Relaxed surfaces of V2O5 (Pnma)

Miller indices refer to the conventional cell with roughly a = 8.2 Å, b = 6.5 Å, c = 7.3 Å. A slab's termination, or an adsorbate's site, needn't be the most stable one. Unless it was free, the lattice is the bulk crystal's, which may come from another functional.

A (100) slab with H2O added as an adsorbate (2 H, 21 O and 8 V atoms), relaxed in r2SCAN+U with the first 7 atoms held:
31
Lattice="6.4595 0 0 0 7.5151 0 0 0 23.3719" pbc="T T F"
O 4.842 4.07 5.872
O 0.028 2.256 7.03
O 3.185 2.266 7.03
V 4.839 3.056 7.066
O 4.833 6.492 7.597
V 1.608 1.906 7.777
O 1.617 0.149 8.071
O 4.829 4.002 8.518
V 4.849 5.762 8.981
O 1.604 2.573 9.213
O 0.224 5.636 9.374
O 3.046 5.706 9.454
V 1.606 6.622 9.47
O 4.919 7.478 10.047
O 1.549 0.083 10.824
V 4.861 0.863 11.437
O 4.899 4.902 11.368
O 3.411 1.768 11.502
O 6.254 1.853 11.582
V 1.612 1.705 11.989
O 1.675 3.418 12.465
O 4.819 7.226 12.757
V 4.917 5.439 12.869
O 1.616 0.92 13.367
O 6.435 5.056 13.64
O 3.481 4.925 13.714
V 1.692 4.455 13.906
H 1.606 7.095 14.491
O 1.734 6.294 15.045
O 1.648 3.473 15.125
H 2.618 6.391 15.42

A (100) slab with H2O added as an adsorbate (2 H, 21 O and 8 V atoms), relaxed in r2SCAN+U with the first 7 atoms held:
31
Lattice="6.4595 0 0 0 7.5151 0 0 0 23.3719" pbc="T T F"
O 4.842 4.07 5.872
O 0.028 2.256 7.03
O 3.185 2.266 7.03
V 4.839 3.056 7.066
O 4.833 6.492 7.597
V 1.608 1.906 7.777
O 1.617 0.149 8.071
O 4.836 4.002 8.517
V 4.843 5.762 8.981
O 1.606 2.571 9.214
O 0.211 5.658 9.39
O 3.027 5.675 9.432
V 1.611 6.62 9.469
O 4.862 7.474 10.045
O 1.581 0.083 10.826
V 4.839 0.865 11.433
O 4.89 4.907 11.36
O 3.412 1.79 11.525
O 6.246 1.847 11.536
V 1.586 1.714 11.969
O 1.66 3.435 12.43
O 4.832 7.23 12.758
V 4.912 5.439 12.863
O 1.561 0.955 13.359
O 6.422 5.048 13.638
O 3.484 4.912 13.709
V 1.687 4.451 13.884
H 1.492 7.088 14.442
O 1.737 6.303 14.979
O 1.641 3.451 15.087
H 2.643 6.475 15.26

A (100) slab with NH3 added as an adsorbate (3 H, 1 N, 20 O and 8 V atoms), relaxed in r2SCAN+U with the first 7 atoms held:
32
Lattice="6.4595 0 0 0 7.5151 0 0 0 23.3719" pbc="T T F"
O 4.842 4.07 5.872
O 0.028 2.256 7.03
O 3.185 2.266 7.03
V 4.839 3.056 7.066
O 4.833 6.492 7.597
V 1.608 1.906 7.777
O 1.617 0.149 8.071
O 4.84 4.002 8.517
V 4.844 5.763 8.981
O 1.605 2.568 9.217
O 0.209 5.66 9.401
O 3.031 5.677 9.432
V 1.613 6.622 9.471
O 4.871 7.48 10.04
O 1.594 0.096 10.816
V 4.852 0.88 11.421
O 4.86 4.915 11.373
O 3.432 1.831 11.492
O 6.254 1.851 11.519
V 1.618 1.759 11.934
O 1.625 3.479 12.399
O 4.849 7.247 12.757
V 4.858 5.457 12.871
O 1.625 1.012 13.327
O 3.394 4.984 13.695
O 6.327 4.995 13.695
V 1.629 4.449 13.896
H 1.65 7.098 14.535
O 1.626 3.428 15.09
N 1.636 6.257 15.119
H 0.804 6.297 15.696
H 2.455 6.279 15.715

A (100) slab (20 O and 8 V atoms), relaxed in r2SCAN+U with the first 7 atoms held:
28
Lattice="6.4595 0 0 0 7.5151 0 0 0 23.3719" pbc="T T F"
O 4.842 4.07 5.872
O 0.028 2.256 7.03
O 3.185 2.266 7.03
V 4.839 3.056 7.066
O 4.833 6.492 7.597
V 1.608 1.906 7.777
O 1.617 0.149 8.071
O 4.838 4.003 8.519
V 4.842 5.773 8.983
O 1.607 2.569 9.217
O 0.201 5.647 9.417
O 3.032 5.66 9.44
V 1.611 6.607 9.464
O 4.862 7.454 10.052
O 1.6 0.09 10.796
V 4.853 0.942 11.381
O 3.43 1.885 11.402
O 6.262 1.905 11.419
O 4.852 4.989 11.613
V 1.619 1.778 11.856
O 1.629 3.551 12.307
O 4.854 7.403 12.778
V 4.854 5.645 13.057
O 1.622 1.073 13.247
V 1.626 4.492 13.763
O 3.277 5.287 13.804
O 6.433 5.285 13.8
O 1.625 3.474 14.953
